Relaxed structures from a DFT study of the coincidence interface of Pnma NiSi(010) with Ta-terminated WC-type TaN(0001)

They can include metastable forms and reference structures, such as a clean host or a free molecule. Learned potentials proposed many of the starting structures, and made any amorphous part.

A periodic cell (N57Ni72Si72Ta76), relaxed in r2SCAN with the first 58 atoms held:
277
Lattice="5.1101 5.5699 0 -15.3303 11.1397 0 -0.7997 1.3897 23.2833" pbc="T T T"
Si 3.203 4.311 1.007
Ni -5.706 10.782 0.952
Ni -13.407 11.469 1.029
Si -9.02 13.521 1.031
Ni -1.057 0.913 1.149
Si 0.641 2.353 1.1
Si -1.726 4.547 1.129
Ni 1.537 6.147 1.069
Si -9.802 7.371 1.107
Si -7.123 8.72 1.08
Si -11.714 9.911 1.063
Ni -8.191 11.133 1.123
Ni -10.764 12.067 1.123
Ni -5.947 6.6 1.247
Ni -0.877 6.773 1.225
Si -4.217 8.342 1.187
Si -1.801 9.191 1.171
Ni -3.2 11.145 1.247
Ni -3.438 6.082 1.288
Si 0.846 8.458 1.29
N -1.903 2.437 20.743
N 2.139 5.364 20.722
N 0.242 7.666 20.735
N -12.416 11.509 20.744
N -9.488 11.824 20.725
N -6.497 12.125 20.745
N -14.309 13.854 20.737
N -11.359 14.149 20.722
N -8.415 14.457 20.719
N -10.294 16.795 20.736
N -3.801 4.75 20.782
N -0.84 5.051 20.77
N -5.695 7.109 20.799
N -2.747 7.384 20.815
N -10.554 9.184 20.778
N -7.588 9.476 20.77
N -4.634 9.766 20.79
N -1.7 10.045 20.819
N -3.565 12.411 20.802
Ta 1.862 7.042 22.142
Ta -7.904 11.197 22.145
Ta -9.766 13.466 22.15
Ta 0.819 4.392 22.181
Ta -1.116 6.737 22.24
Ta -5.986 8.781 22.233
Ta -0.087 9.301 22.195
Ta -4.951 11.445 22.228
Ta -15.671 12.884 22.201
Ta -12.706 13.131 22.172
Ta -6.839 13.784 22.181
Ta -11.604 15.769 22.226
Ta -8.736 16.132 22.204
Ta -2.147 4.115 22.293
Ta -7.13 6.185 22.284
Ta -4.139 6.348 22.268
Ta -8.928 8.512 22.286
Ta -3.072 9.076 22.289
Ta -10.824 10.837 22.271
Si -7.14 12.461 2.638
Si -12.503 12.711 2.648
Ni -10.801 14.223 2.567
Si -9.954 16.374 2.572
Ni 1.78 3.716 2.716
Si -9.843 10.752 2.74
Ni -8.217 14.823 2.682
Ni -0.776 3.148 2.768
Si 0.143 5.343 2.752
Si 2.619 7.217 2.771
Ni -10.764 8.619 2.793
Si -4.979 5.385 2.925
Si -7.452 6.958 2.948
Ni -5.75 8.605 2.949
Ni -3.251 3.899 2.963
Si -2.356 7.156 2.978
Ni -0.655 8.702 3.044
Ni -8.221 9.203 3.02
Si -4.843 10.791 3.007
Ni -3.187 9.304 3.079
Ni -0.76 0.942 4.276
Si 3.488 4.317 4.272
Ni -13.49 11.4 4.329
Ni -10.903 12.098 4.314
Si -9.213 13.598 4.322
Si 0.931 2.442 4.369
Ni 1.798 5.869 4.437
Si -11.784 9.9 4.392
Si -1.596 4.414 4.522
Ni -8.344 11.411 4.456
Ni -3.314 5.885 4.63
Ni -0.735 6.573 4.574
Si -9.284 7.981 4.555
Si 0.954 8.085 4.601
Si -6.687 9.85 4.63
Ni -5.843 12.061 4.589
Ni -5.867 6.538 4.706
Si -4.208 8.06 4.685
Si -1.593 9.931 4.694
Ni -3.305 11.387 4.687
Ni 1.934 3.735 6.036
Si -10.012 10.828 6.05
Si -12.53 12.688 5.979
Ni -10.859 14.208 5.97
Ni -8.315 14.881 6.034
Si -10.002 16.392 5.957
Ni -0.61 3.082 6.063
Si 2.822 7.142 6.058
Si -7.472 12.7 6.134
Ni -3.169 3.768 6.238
Si 0.273 5.271 6.156
Ni -10.893 8.633 6.15
Ni -8.347 9.289 6.197
Si -4.882 5.26 6.331
Si -7.471 7.112 6.343
Si -2.317 7.146 6.277
Ni -0.625 8.652 6.315
Si -4.93 10.795 6.31
Ni -5.782 8.623 6.388
Ni -3.218 9.298 6.354
Ni -0.692 0.969 7.636
Ni -13.499 11.437 7.649
Si 0.954 2.509 7.747
Ni -10.981 12.11 7.707
Si -9.316 13.649 7.702
Si -11.79 15.431 7.698
Si -1.479 4.374 7.801
Ni 1.921 5.865 7.75
Si -11.82 9.907 7.782
Ni -8.484 11.429 7.763
Ni -3.227 5.832 7.923
Ni -0.63 6.55 7.865
Si -9.376 8.006 7.867
Si 1.056 8.056 7.929
Ni -5.949 12.094 7.912
Ni -5.852 6.507 8.02
Si -6.845 9.89 7.986
Si -1.605 9.87 8.045
Ni -3.324 11.368 7.975
Si -4.155 8.026 8.056
Ni -8.334 14.944 9.35
Si -10.016 16.446 9.261
Ni 1.994 3.712 9.386
Si 3.004 7.073 9.418
Si -10.044 10.898 9.43
Si -12.549 12.649 9.373
Si -7.658 12.738 9.445
Ni -10.842 14.21 9.413
Ni -0.492 3.251 9.475
Ni -3.011 3.753 9.515
Si -2.205 7.031 9.547
Ni -8.47 9.198 9.509
Si -4.812 5.221 9.632
Si 0.496 5.401 9.557
Ni -11.028 8.643 9.599
Ni -5.845 8.628 9.624
Ni -0.501 8.588 9.625
Si -4.964 10.878 9.572
Si -7.531 7.101 9.652
Ni -3.219 9.286 9.718
Ni -13.655 11.484 10.988
Ni 2.283 5.61 11.23
Ni -3.218 5.652 11.243
Ni -11.112 12.145 11.175
Si 0.854 2.585 11.286
Si -1.136 4.722 11.333
Ni -5.872 6.537 11.25
Si -9.771 7.666 11.321
Si -12.058 9.943 11.334
Ni -6.497 11.97 11.329
Si -12.077 14.568 11.316
Si -9.485 14.73 11.306
Si 4.496 6.007 11.408
Ni 0.118 6.682 11.404
Si -4.24 7.957 11.411
Si -7.323 9.702 11.433
Si -1.466 9.994 11.436
Ni -3.214 11.501 11.39
Ni -1.746 2.472 11.461
Si 1.154 8.767 11.481
Ni -9.724 9.941 11.519
Si -8.82 12.176 11.462
Ni -2.036 7.851 11.597
Ni -5.061 9.978 11.577
Ta 0.721 4.401 13.466
Ta 1.796 6.99 13.517
Ta -13.792 10.526 13.509
Ta -12.732 13.175 13.45
Ta -9.751 13.479 13.544
Ta -6.709 13.802 13.478
Ta -0.35 1.762 13.605
Ta -2.307 4.082 13.579
Ta -7.027 6.114 13.604
Ta -4.101 6.426 13.594
Ta -1.193 6.634 13.597
Ta -8.819 8.509 13.592
Ta -5.964 8.75 13.589
Ta -3.071 9.159 13.571
Ta -0.123 9.327 13.595
Ta -10.804 10.908 13.585
Ta -7.834 11.162 13.6
Ta -4.903 11.482 13.587
Ta -11.65 15.833 13.551
N -1.949 2.41 15.009
N 1.02 2.729 14.988
N -0.882 5.033 15.021
N 2.087 5.354 14.976
N -2.768 7.415 15.033
N 0.187 7.666 15.015
N -10.509 9.187 14.997
N -4.643 9.775 15.039
N -12.426 11.51 14.98
N -9.439 11.819 15.03
N -6.477 12.128 15.021
N -11.366 14.15 14.973
N -8.361 14.456 14.977
N -10.273 16.79 15.004
N -3.857 4.761 15.053
N -8.637 6.832 15.054
N -5.688 7.107 15.063
N -7.538 9.474 15.055
N -1.694 10.05 15.062
Ta -0.329 1.739 16.435
Ta 0.744 4.373 16.409
Ta 1.814 7.009 16.425
Ta -10.81 10.839 16.438
Ta -12.701 13.176 16.403
Ta -9.734 13.478 16.422
Ta -6.768 13.779 16.419
Ta -11.627 15.81 16.42
Ta -8.662 16.112 16.416
Ta -2.223 4.073 16.453
Ta -7.052 6.142 16.488
Ta -4.101 6.426 16.478
Ta -1.149 6.712 16.459
Ta -8.922 8.496 16.463
Ta -5.97 8.784 16.477
Ta -3.026 9.068 16.475
Ta -0.072 9.35 16.467
Ta -7.843 11.139 16.454
Ta -4.891 11.428 16.467
N -1.939 2.423 17.879
N -3.827 4.761 17.912
N -0.865 5.054 17.89
N 2.094 5.35 17.859
N -5.703 7.114 17.928
N -2.753 7.404 17.921
N 0.207 7.694 17.893
N -10.541 9.18 17.884
N -7.58 9.47 17.905
N -4.624 9.759 17.918
N -1.675 10.043 17.927
N -12.426 11.517 17.863
N -9.466 11.815 17.875
N -6.501 12.118 17.887
N -3.546 12.404 17.92
N -14.307 13.862 17.861
N -11.353 14.153 17.854
N -8.388 14.456 17.859
N -10.273 16.788 17.866
Ta -0.326 1.744 19.313
Ta -2.206 4.082 19.35
Ta 0.754 4.378 19.313
Ta -1.136 6.715 19.348
Ta 1.831 7.015 19.307
Ta -0.059 9.353 19.35
Ta -10.821 10.834 19.333
Ta -7.858 11.133 19.32
Ta -12.702 13.177 19.301
Ta -9.746 13.476 19.296
Ta -6.782 13.777 19.321
Ta -11.624 15.815 19.308
Ta -8.666 16.111 19.311
Ta -7.054 6.139 19.38
Ta -4.094 6.423 19.373
Ta -8.933 8.497 19.359
Ta -5.976 8.779 19.362
Ta -3.019 9.064 19.379
Ta -4.899 11.425 19.353

A slab (N57Ni72Si72Ta76), relaxed in r2SCAN with the first 58 atoms held:
277
Lattice="5.1101 5.5699 0 -15.3303 11.1397 0 0 0 34.4296" pbc="T T F"
N -0.074 0.086 13.785
N -1.903 2.437 13.793
N 1.021 2.714 13.787
N -3.801 4.75 13.832
N -0.84 5.051 13.819
N 2.139 5.364 13.772
N -5.695 7.109 13.848
N 0.242 7.666 13.785
N -10.554 9.184 13.827
N -7.588 9.476 13.819
N -4.634 9.766 13.839
N -12.416 11.509 13.793
N -9.488 11.824 13.774
N -6.497 12.125 13.794
N -11.359 14.149 13.772
N -8.415 14.457 13.768
N -8.675 6.841 13.851
N -2.747 7.384 13.864
N -1.7 10.045 13.869
Ta 0.819 4.392 15.231
Ta 1.862 7.042 15.192
Ta -0.087 9.301 15.244
Ta -7.904 11.197 15.194
Ta -12.706 13.131 15.222
Ta -9.766 13.466 15.199
Ta -6.839 13.784 15.231
Ta -0.34 1.745 15.25
Ta -2.147 4.115 15.342
Ta 3.726 4.629 15.276
Ta -7.13 6.185 15.334
Ta -4.139 6.348 15.318
Ta -1.116 6.737 15.289
Ta -8.928 8.512 15.335
Ta -5.986 8.781 15.282
Ta -3.072 9.076 15.339
Ta -13.846 10.562 15.253
Ta -10.824 10.837 15.32
Ta -4.951 11.445 15.278
Si 2.403 5.701 17.34
Ni -6.505 12.171 17.284
Ni 1.123 1.719 17.362
Si -0.159 3.743 17.433
Ni 0.737 7.537 17.402
Si -10.601 8.76 17.44
Si -7.922 10.109 17.413
Si -12.514 11.301 17.396
Si -9.82 14.911 17.364
Ni -1.857 2.303 17.482
Si -2.525 5.937 17.461
Si -5.017 9.732 17.52
Si -2.6 10.581 17.503
Ni -8.991 12.522 17.456
Ni -11.563 13.456 17.455
Si -5.064 4.278 17.623
Ni -9.11 6.964 17.58
Ni -4.237 7.472 17.62
Ni -6.747 7.99 17.579
Ni -1.676 8.162 17.558
Ta -0.316 1.744 6.598
Ta -5.16 3.796 6.629
Ta -2.202 4.092 6.616
Ta 0.758 4.384 6.602
Ta 3.72 4.673 6.594
Ta -7.036 6.134 6.638
Ta -4.082 6.432 6.636
Ta -1.126 6.729 6.623
Ta 1.833 7.023 6.607
Ta -8.913 8.475 6.623
Ta -5.957 8.77 6.634
Ta -3.004 9.068 6.638
Ta -13.757 10.532 6.595
Ta -10.796 10.821 6.603
Ta -7.836 11.113 6.614
Ta -4.879 11.407 6.629
Ta -12.684 13.172 6.594
Ta -9.721 13.461 6.596
Ta -6.76 13.752 6.608
N -0.048 0.083 8.063
N -1.934 2.432 8.075
N 1.026 2.723 8.066
N -3.819 4.775 8.099
N -0.861 5.069 8.084
N 2.1 5.361 8.068
N -8.652 6.82 8.101
N -5.698 7.114 8.108
N -2.743 7.411 8.105
N 0.214 7.707 8.09
N -10.532 9.165 8.08
N -7.575 9.456 8.093
N -4.619 9.752 8.105
N -1.666 10.048 8.108
N -12.418 11.512 8.065
N -9.458 11.803 8.072
N -6.498 12.096 8.085
N -11.344 14.152 8.061
N -8.382 14.444 8.066
Ta -0.329 1.746 9.474
Ta -5.173 3.796 9.509
Ta -2.214 4.091 9.496
Ta 0.746 4.384 9.479
Ta 3.705 4.676 9.47
Ta -7.054 6.139 9.521
Ta -4.097 6.433 9.518
Ta -1.139 6.728 9.503
Ta 1.821 7.023 9.482
Ta -8.934 8.484 9.504
Ta -5.977 8.776 9.514
Ta -3.021 9.071 9.521
Ta -13.776 10.538 9.472
Ta -10.817 10.83 9.482
Ta -7.858 11.122 9.489
Ta -4.9 11.416 9.508
Ta -12.701 13.177 9.47
Ta -9.742 13.469 9.47
Ta -6.782 13.762 9.485
N -0.055 0.083 10.919
N -1.933 2.433 10.929
N 1.021 2.723 10.919
N -0.863 5.066 10.944
N 2.099 5.359 10.919
N 0.211 7.703 10.944
N -10.543 9.172 10.939
N -7.586 9.46 10.95
N -12.426 11.513 10.922
N -9.472 11.806 10.925
N -6.507 12.104 10.937
N -11.352 14.155 10.914
N -8.392 14.45 10.918
N -3.821 4.771 10.96
N -8.66 6.826 10.965
N -5.705 7.114 10.972
N -2.748 7.408 10.971
N -4.627 9.754 10.967
N -1.673 10.047 10.975
Ta -9.748 13.473 12.348
Ta -0.326 1.746 12.363
Ta -5.168 3.787 12.397
Ta -2.205 4.087 12.398
Ta 0.755 4.381 12.367
Ta 3.706 4.676 12.361
Ta -7.055 6.138 12.425
Ta -4.093 6.426 12.42
Ta -1.135 6.72 12.397
Ta 1.833 7.02 12.358
Ta -8.935 8.492 12.405
Ta -5.977 8.777 12.407
Ta -3.018 9.066 12.426
Ta -13.777 10.54 12.364
Ta -10.822 10.831 12.383
Ta -7.861 11.127 12.366
Ta -4.901 11.421 12.4
Ta -12.703 13.176 12.355
Ta -6.784 13.772 12.373
Si -0.545 1.056 18.901
Ni 3.73 4.476 18.899
Si 2.021 2.978 18.969
Ni 0.967 5.112 19.048
Ni -14.125 10.656 19.005
Si -7.922 13.86 18.955
Si -3.3 3.032 19.107
Ni -1.587 4.536 19.101
Si -0.669 6.735 19.088
Ni -11.55 10.018 19.125
Si -10.634 12.151 19.072
Ni -4.058 5.284 19.307
Si -5.769 6.78 19.262
Si -8.232 8.357 19.285
Si -3.162 8.537 19.317
Ni -6.532 10.01 19.277
Si -5.614 12.198 19.336
Ni -1.456 10.089 19.381
Ni -8.997 10.618 19.355
Ni -3.972 10.696 19.42
Ni 1.034 1.661 20.638
Ni -1.578 2.331 20.613
Si 2.677 5.707 20.603
Ni -11.696 13.512 20.63
Si -10.004 15.007 20.645
Si 0.105 3.832 20.694
Si -12.573 11.322 20.705
Ni 0.978 7.253 20.774
Ni -9.123 12.829 20.774
Si -4.969 3.893 20.944
Si -2.411 5.783 20.872
Ni -1.547 7.948 20.917
Si -10.057 9.391 20.877
Si -7.451 11.281 20.941
Ni -6.621 13.48 20.912
Si -7.487 5.753 21.038
Ni -9.187 7.228 21.032
Ni -4.112 7.272 20.995
Ni -6.646 7.929 21.046
Si -4.986 9.452 21.02
Si -0.588 1.076 22.284
Si 1.998 2.932 22.293
Ni 3.669 4.461 22.284
Ni 1.107 5.118 22.349
Ni -14.211 10.738 22.344
Si -3.117 2.932 22.416
Ni -1.438 4.449 22.428
Si -10.79 12.27 22.375
Si -8.252 14.141 22.441
Si -0.566 6.642 22.504
Ni -11.669 10.069 22.454
Ni -9.117 10.734 22.492
Ni -3.988 5.137 22.592
Si -3.114 8.526 22.641
Si -5.697 12.214 22.629
Si -5.676 6.651 22.695
Si -8.231 8.545 22.665
Ni -6.546 10.041 22.692
Ni -1.43 10.034 22.677
Ni -3.995 10.703 22.7
Ni 1.026 1.688 23.988
Ni -1.501 2.322 23.988
Si 0.182 3.837 24.033
Si 2.705 5.646 24.008
Ni -11.784 13.544 24.013
Si -10.101 15.077 24.023
Ni 1.071 7.204 24.095
Si -12.591 11.36 24.077
Ni -9.228 12.899 24.084
Si -2.349 5.719 24.185
Ni -1.461 7.906 24.249
Si -10.134 9.495 24.165
Si -7.578 11.367 24.247
Ni -6.684 13.559 24.199
Si -4.89 3.854 24.291
Ni -4.034 7.232 24.305
Ni -9.22 7.259 24.279
Si -7.508 5.713 24.399
Ni -6.635 7.903 24.381
Si -4.963 9.433 24.384
Si -0.646 1.005 25.577
Ni -14.199 10.775 25.635
Si -2.933 2.849 25.706
Ni 3.616 4.412 25.691
Ni -1.32 4.452 25.719
Ni 1.16 5.015 25.694
Si -10.742 12.475 25.749
Ni -9.199 10.782 25.773
Si -8.304 14.225 25.768
Si 1.922 2.77 25.862
Si -0.409 6.595 25.872
Si -3.031 8.565 25.897
Si -8.368 8.672 25.865
Ni -6.641 10.105 25.914
Ni -11.709 10.215 25.874
Si -5.786 12.272 25.886
Ni -3.881 5.045 25.994
Si -5.597 6.563 26.002
Ni -1.304 10.003 26.047
Ni -4.059 10.757 26.015
Ni 1.414 7.036 27.326
Ni -6.755 7.972 27.262
Ni 0.694 1.37 27.378
Ni -3.976 7.255 27.405
Ni -9.332 7.415 27.41
Ni -1.378 7.81 27.443
Si -12.574 11.669 27.438
Ni -6.865 13.58 27.414
Ni -11.607 13.812 27.435
Si 0.058 3.628 27.496
Si -2.237 5.785 27.54
Si -4.709 3.541 27.589
Si -7.572 5.987 27.614
Si -10.189 9.472 27.578
Si -10.337 15.867 27.6
Si 2.3 4.796 27.721
Si -5.079 9.279 27.679
Si -8.012 11.514 27.669
Ni -2.4 3.591 27.813
Si -1.515 1.465 27.939
Ni -10.301 11.688 27.856
Ni -2.945 9.504 27.994
Ni -5.867 11.296 27.967
Si -9.236 13.72 27.988

A slab (N57Ni72Si72Ta76), relaxed in r2SCAN with the first 58 atoms held:
277
Lattice="5.1101 5.5699 0 -15.3303 11.1397 0 0 0 35.0133" pbc="T T F"
N -0.074 0.086 16.248
N 1.021 2.714 16.249
N 2.139 5.364 16.234
N 0.242 7.666 16.247
N -9.488 11.824 16.237
N -11.359 14.149 16.234
N -8.415 14.457 16.231
N -1.903 2.437 16.255
N -3.801 4.75 16.294
N -0.84 5.051 16.282
N -8.675 6.841 16.314
N -5.695 7.109 16.31
N -2.747 7.384 16.327
N -10.554 9.184 16.29
N -7.588 9.476 16.282
N -4.634 9.766 16.302
N -1.7 10.045 16.331
N -12.416 11.509 16.256
N -6.497 12.125 16.257
Ta -0.34 1.745 17.713
Ta 0.819 4.392 17.693
Ta 3.726 4.629 17.738
Ta 1.862 7.042 17.654
Ta -5.986 8.781 17.745
Ta -0.087 9.301 17.707
Ta -13.846 10.562 17.715
Ta -7.904 11.197 17.657
Ta -4.951 11.445 17.74
Ta -12.706 13.131 17.684
Ta -9.766 13.466 17.662
Ta -6.839 13.784 17.693
Ta -2.147 4.115 17.805
Ta -7.13 6.185 17.796
Ta -4.139 6.348 17.78
Ta -1.116 6.737 17.752
Ta -8.928 8.512 17.798
Ta -3.072 9.076 17.801
Ta -10.824 10.837 17.783
Ni -6.505 12.171 19.747
Ni 1.123 1.719 19.824
Si 2.403 5.701 19.802
Si -9.82 14.911 19.826
Ni -1.857 2.303 19.945
Si -0.159 3.743 19.895
Si -2.525 5.937 19.924
Ni 0.737 7.537 19.864
Si -10.601 8.76 19.903
Si -7.922 10.109 19.875
Si -12.514 11.301 19.858
Ni -8.991 12.522 19.918
Ni -11.563 13.456 19.918
Ni -9.11 6.964 20.042
Ni -6.747 7.99 20.042
Ni -1.676 8.162 20.02
Si -5.017 9.732 19.982
Si -2.6 10.581 19.966
Si -5.064 4.278 20.085
Ni -4.237 7.472 20.083
Si -11.802 14.215 6.661
Si 3.465 6.409 6.805
Si -9.556 14.917 6.819
Si 1.029 2.816 6.885
Si -3.554 3.188 6.887
Si -1.082 5.337 6.889
Si -10.184 7.416 6.873
Si -4.344 7.995 6.933
Si -12.231 9.643 6.867
Si -7.544 9.669 6.924
Si -1.808 9.918 6.891
Ni -7.033 11.946 6.941
Ni -1.267 3.036 6.972
Ni 1.997 4.836 6.983
Ni -3.335 5.37 7
Ni -2.152 7.649 7.049
Ni -9.915 9.697 6.994
Ni -5.284 10.057 6.958
Ni -14.706 11.721 7.028
Ni -11.782 11.871 7.04
Si -9.351 11.981 6.994
Ni -8.376 6.123 7.082
Ni -5.75 6.276 7.066
Ni 0.375 6.947 7.093
Ta -5.147 3.779 8.98
Ta 3.737 4.685 8.999
Ta 1.891 7.009 9.036
Ta -8.888 8.461 9.045
Ta -5.998 8.736 9.033
Ta -13.713 10.517 9.048
Ta -12.743 13.203 9.043
Ta -6.753 13.749 9.047
Ta -0.294 1.773 9.09
Ta -2.214 4.132 9.121
Ta 0.672 4.419 9.053
Ta -7.06 6.089 9.132
Ta -4.086 6.438 9.117
Ta -3.06 9.101 9.087
Ta -10.806 10.843 9.099
Ta -7.911 11.13 9.125
Ta -4.947 11.419 9.081
Ta -9.786 13.49 9.066
Ta -1.152 6.741 9.156
N -0.041 0.087 10.498
N -1.927 2.439 10.531
N 1.016 2.739 10.526
N -3.823 4.771 10.536
N 2.107 5.359 10.486
N -8.67 6.809 10.542
N 0.231 7.712 10.527
N -10.53 9.157 10.518
N -7.581 9.437 10.538
N -4.658 9.746 10.53
N -12.418 11.519 10.518
N -9.477 11.805 10.543
N -6.512 12.091 10.533
N -11.361 14.168 10.495
N -8.383 14.444 10.506
N -0.87 5.085 10.57
N -5.696 7.106 10.558
N -2.748 7.423 10.57
N -1.67 10.034 10.551
Ta -0.326 1.75 11.947
Ta 0.752 4.391 11.945
Ta 3.711 4.679 11.921
Ta 1.828 7.026 11.938
Ta -13.774 10.539 11.936
Ta -12.698 13.181 11.934
Ta -9.741 13.471 11.941
Ta -6.783 13.758 11.944
Ta -5.169 3.795 11.951
Ta -2.212 4.093 11.976
Ta -7.056 6.133 11.988
Ta -4.098 6.433 11.987
Ta -1.136 6.738 11.986
Ta -8.935 8.474 11.961
Ta -5.982 8.769 11.966
Ta -3.023 9.071 11.981
Ta -10.819 10.827 11.96
Ta -7.86 11.116 11.963
Ta -4.906 11.408 11.966
N -0.055 0.082 13.375
N -1.931 2.432 13.393
N 1.026 2.727 13.38
N -3.823 4.768 13.419
N -0.858 5.068 13.414
N 2.104 5.361 13.374
N -8.664 6.823 13.422
N -5.706 7.113 13.432
N -2.749 7.411 13.435
N 0.216 7.711 13.404
N -10.547 9.168 13.398
N -7.588 9.455 13.409
N -4.631 9.751 13.421
N -1.672 10.044 13.433
N -12.428 11.516 13.382
N -9.473 11.807 13.39
N -6.508 12.103 13.397
N -11.351 14.158 13.37
N -8.393 14.451 13.377
Ta -0.324 1.747 14.827
Ta 0.757 4.383 14.832
Ta 3.707 4.677 14.821
Ta 1.835 7.021 14.819
Ta -13.777 10.54 14.826
Ta -10.823 10.83 14.849
Ta -7.861 11.125 14.831
Ta -12.702 13.178 14.819
Ta -9.748 13.474 14.812
Ta -6.784 13.77 14.836
Ta -5.167 3.788 14.857
Ta -2.204 4.088 14.865
Ta -7.055 6.137 14.886
Ta -4.094 6.426 14.883
Ta -1.134 6.721 14.864
Ta -8.935 8.49 14.866
Ta -5.978 8.775 14.867
Ta -3.019 9.066 14.888
Ta -4.902 11.419 14.86
Si -0.545 1.045 21.345
Ni 3.737 4.469 21.342
Si 2.026 2.985 21.413
Si -7.937 13.871 21.424
Ni 0.966 5.116 21.498
Si -0.676 6.726 21.54
Ni -14.117 10.651 21.464
Si -10.631 12.143 21.527
Si -3.302 3.037 21.557
Ni -1.587 4.532 21.555
Ni -11.546 10.013 21.58
Si -5.776 6.773 21.72
Ni -4.061 5.282 21.766
Si -8.243 8.359 21.75
Si -3.165 8.536 21.781
Ni -6.538 10.01 21.751
Ni -8.997 10.61 21.821
Si -5.626 12.197 21.804
Ni -1.46 10.086 21.85
Ni -3.984 10.689 21.889
Ni -1.576 2.327 23.041
Si 2.685 5.71 23.031
Ni 1.041 1.656 23.059
Si 0.118 3.817 23.129
Ni -11.699 13.505 23.07
Si -9.999 14.99 23.085
Ni 0.977 7.24 23.206
Si -12.561 11.318 23.154
Ni -9.127 12.824 23.233
Si -2.411 5.774 23.32
Si -10.074 9.394 23.344
Si -4.961 3.87 23.392
Ni -4.118 7.26 23.443
Ni -1.546 7.93 23.372
Si -7.46 11.277 23.425
Ni -6.634 13.478 23.385
Si -7.507 5.75 23.502
Ni -9.207 7.23 23.501
Ni -6.662 7.92 23.51
Si -5.01 9.444 23.49
Si -0.582 1.075 24.709
Si 1.992 2.931 24.731
Ni 3.674 4.464 24.695
Ni -1.428 4.41 24.833
Ni 1.131 5.104 24.772
Ni -14.213 10.739 24.753
Si -10.791 12.271 24.827
Si -3.11 2.893 24.862
Si -0.547 6.595 24.943
Ni -11.683 10.071 24.918
Si -8.264 14.128 24.932
Ni -3.978 5.096 25.033
Ni -9.138 10.742 24.964
Si -5.667 6.619 25.133
Si -3.112 8.501 25.086
Si -8.257 8.56 25.124
Ni -1.432 9.997 25.104
Ni -4.024 10.699 25.144
Si -5.715 12.245 25.133
Ni -6.573 10.057 25.197
Ni 0.993 1.716 26.409
Ni -1.49 2.294 26.402
Ni -11.769 13.574 26.389
Si 0.187 3.841 26.471
Si 2.767 5.641 26.451
Ni 1.105 7.151 26.548
Si -12.671 11.397 26.497
Si -10.122 15.149 26.465
Si -2.313 5.607 26.638
Ni -9.296 12.953 26.607
Si -4.876 3.721 26.674
Ni -3.995 7.16 26.721
Ni -1.457 7.793 26.684
Si -10.169 9.513 26.671
Si -7.664 11.43 26.713
Ni -6.719 13.572 26.722
Si -7.515 5.741 26.768
Ni -9.202 7.295 26.757
Ni -6.65 7.873 26.822
Si -4.94 9.313 26.77
Ni 1.254 4.986 28.049
Ni -1.289 4.29 28.119
Ni 3.703 4.45 28.079
Ni -6.588 10.086 28.096
Ni -11.772 10.203 28.116
Ni -14.279 10.904 28.062
Si -0.765 1.101 28.197
Si 2.039 2.814 28.189
Ni -3.837 4.952 28.162
Si -0.451 6.412 28.209
Ni -1.348 9.929 28.152
Ni -3.991 10.676 28.194
Ni -9.269 10.86 28.179
Si -5.72 12.134 28.209
Si -11.039 12.367 28.229
Si -8.41 14.358 28.181
Si -2.983 2.786 28.258
Si -5.56 6.411 28.261
Si -3.091 8.561 28.3
Si -8.352 8.779 28.257
